Relaxed surfaces of Fe3Si (Fm-3m)

Miller indices refer to the conventional cell with roughly a = 5.7 Å. A slab's termination, or an adsorbate's site, needn't be the most stable one. Unless it was free, the lattice is the bulk crystal's, which may come from another functional.

A (110) slab (18 Fe and 6 Si atoms, net moment 42.6 μB), relaxed in r2SCAN:
24
Lattice="3.975 0 0 0 5.6214 0 0 0 24.0774" pbc="T T F"
Fe 1.987 1.426 6.966
Fe 1.987 4.196 6.966
Fe 0 0 7.146
Si 0 2.811 7.079
Si 1.987 0 9.045
Fe 1.987 2.811 9.042
Fe 0 1.403 9.055
Fe 0 4.219 9.055
Fe 1.987 1.403 11.04
Si 0 2.811 11.034
Fe 1.987 4.218 11.04
Fe 0 0 11.05
Si 1.987 0 13.044
Fe 0 1.407 13.037
Fe 1.987 2.811 13.027
Fe 0 4.214 13.037
Fe 0 0 15.035
Fe 1.987 1.408 15.022
Si 0 2.811 15.033
Fe 1.987 4.213 15.022
Fe 1.987 2.811 16.932
Si 1.987 0 16.998
Fe 0 1.385 17.111
Fe 0 4.237 17.111

A (331) slab (48 Fe and 16 Si atoms, net moment 115 μB), relaxed in r2SCAN:
64
Lattice="3.975 0 0 0 17.3264 0 0 0 24.4572" pbc="T T F"
Fe 0 17.317 7.205
Fe 1.987 15.867 7.449
Fe 0 7.194 7.516
Si 1.987 5.811 7.706
Si 0 14.544 7.747
Fe 1.987 13.201 7.945
Fe 0 4.555 7.969
Fe 1.987 3.225 8.371
Fe 0 11.868 8.461
Fe 1.987 10.477 8.582
Fe 0 1.901 8.734
Si 1.987 0.525 8.846
Si 0 9.18 9.008
Fe 1.987 7.798 9.078
Fe 0 16.428 9.327
Fe 0 6.356 9.7
Fe 1.987 15.004 9.687
Fe 1.987 5.014 9.979
Fe 0 13.672 9.995
Si 0 3.698 10.313
Si 1.987 12.315 10.282
Fe 1.987 2.269 10.589
Fe 0 10.941 10.65
Fe 1.987 9.539 10.89
Fe 0 0.901 10.976
Fe 0 8.201 11.247
Fe 1.987 16.881 11.216
Si 1.987 6.883 11.534
Si 0 15.502 11.592
Fe 1.987 14.116 11.94
Fe 0 5.503 11.958
Fe 1.987 4.106 12.216
Fe 0 12.764 12.241
Fe 0 2.755 12.517
Fe 1.987 11.367 12.499
Si 1.987 1.369 12.865
Si 0 9.988 12.923
Fe 1.987 8.669 13.21
Fe 0 17.316 13.241
Fe 1.987 15.97 13.481
Fe 0 7.331 13.567
Fe 1.987 5.929 13.807
Fe 0 14.601 13.869
Si 1.987 13.172 14.144
Si 0 4.555 14.175
Fe 1.987 3.198 14.462
Fe 0 11.856 14.478
Fe 0 1.866 14.771
Fe 1.987 10.515 14.757
Fe 1.987 0.442 15.13
Si 1.987 7.691 15.45
Fe 0 9.073 15.379
Si 0 16.346 15.611
Fe 1.987 14.97 15.723
Fe 0 6.393 15.876
Fe 1.987 5.003 15.996
Fe 0 13.646 16.086
Fe 0 3.67 16.513
Fe 1.987 12.315 16.488
Si 1.987 2.326 16.71
Si 0 11.06 16.752
Fe 1.987 9.676 16.941
Fe 0 1.003 17.009
Fe 1.987 16.88 17.252

A (111) slab (12 Fe and 4 Si atoms, net moment 27.7 μB), relaxed in r2SCAN with the first 6 atoms held:
16
Lattice="3.975 0 0 -1.9875 3.4424 0 0 0 26.3108" pbc="T T F"
Fe 1.987 1.147 11.127
Si 0 0 11.938
Fe 0 2.295 12.75
Fe 1.987 1.147 13.561
Fe 0 0 14.372
Si 0 2.295 15.184
Fe 0 0 7.189
Fe 0 2.295 7.962
Si 1.987 1.147 8.642
Fe 0 0 9.501
Fe 0 2.295 10.356
Fe 1.987 1.147 15.988
Fe 0 0 16.771
Fe 0 2.295 17.855
Si 1.987 1.147 18.38
Fe 0 0 19.095

A (210) slab (54 Fe and 18 Si atoms, net moment 128.4 μB), relaxed in r2SCAN:
72
Lattice="5.6214 0 0 0 12.5699 0 0 0 25.4529" pbc="T T F"
Fe 1.412 2.055 7.112
Fe 4.209 2.055 7.112
Si 2.811 0.11 7.725
Fe 2.811 6.287 7.676
Fe 0 0.108 7.781
Si 0 6.223 7.769
Fe 1.409 4.326 8.15
Fe 4.212 4.326 8.15
Fe 1.442 10.753 8.346
Fe 4.18 10.753 8.346
Fe 0 8.779 8.888
Si 2.811 8.809 8.93
Fe 2.811 2.512 9.03
Si 0 2.537 9.058
Fe 1.441 6.89 9.495
Fe 4.18 6.89 9.495
Fe 1.398 0.639 9.637
Fe 4.223 0.639 9.637
Fe 0 5.01 10.141
Si 2.811 5 10.137
Si 0 11.356 10.281
Fe 2.811 11.356 10.299
Fe 1.384 9.447 10.785
Fe 4.238 9.447 10.785
Fe 1.405 3.166 10.869
Fe 4.217 3.166 10.869
Si 0 7.522 11.373
Fe 2.811 7.555 11.397
Fe 0 1.275 11.532
Si 2.811 1.274 11.522
Fe 1.413 5.648 12.029
Fe 4.209 5.648 12.029
Fe 1.399 11.965 12.174
Fe 4.223 11.965 12.174
Si 0 3.771 12.726
Fe 2.811 3.771 12.726
Fe 0 10.056 12.726
Si 2.811 10.056 12.726
Fe 1.399 8.146 13.279
Fe 4.223 8.146 13.279
Fe 1.413 1.894 13.424
Fe 4.209 1.894 13.424
Fe 0 6.267 13.92
Si 2.811 6.268 13.931
Si 0 0.02 14.08
Fe 2.811 12.556 14.055
Fe 1.405 4.376 14.584
Fe 4.217 4.376 14.584
Fe 1.384 10.665 14.668
Fe 4.238 10.665 14.668
Si 0 8.755 15.172
Fe 2.811 8.756 15.154
Fe 0 2.532 15.312
Si 2.811 2.542 15.316
Fe 1.398 6.903 15.816
Fe 4.223 6.903 15.816
Fe 1.441 0.652 15.958
Fe 4.18 0.652 15.958
Si 0 5.005 16.395
Fe 2.811 5.03 16.423
Si 2.811 11.303 16.523
Fe 0 11.333 16.565
Fe 1.442 9.359 17.107
Fe 4.18 9.359 17.107
Fe 1.409 3.216 17.303
Fe 4.212 3.216 17.303
Si 0 1.319 17.684
Fe 0 7.434 17.672
Si 2.811 7.432 17.728
Fe 2.811 1.255 17.777
Fe 1.412 5.487 18.341
Fe 4.209 5.487 18.341
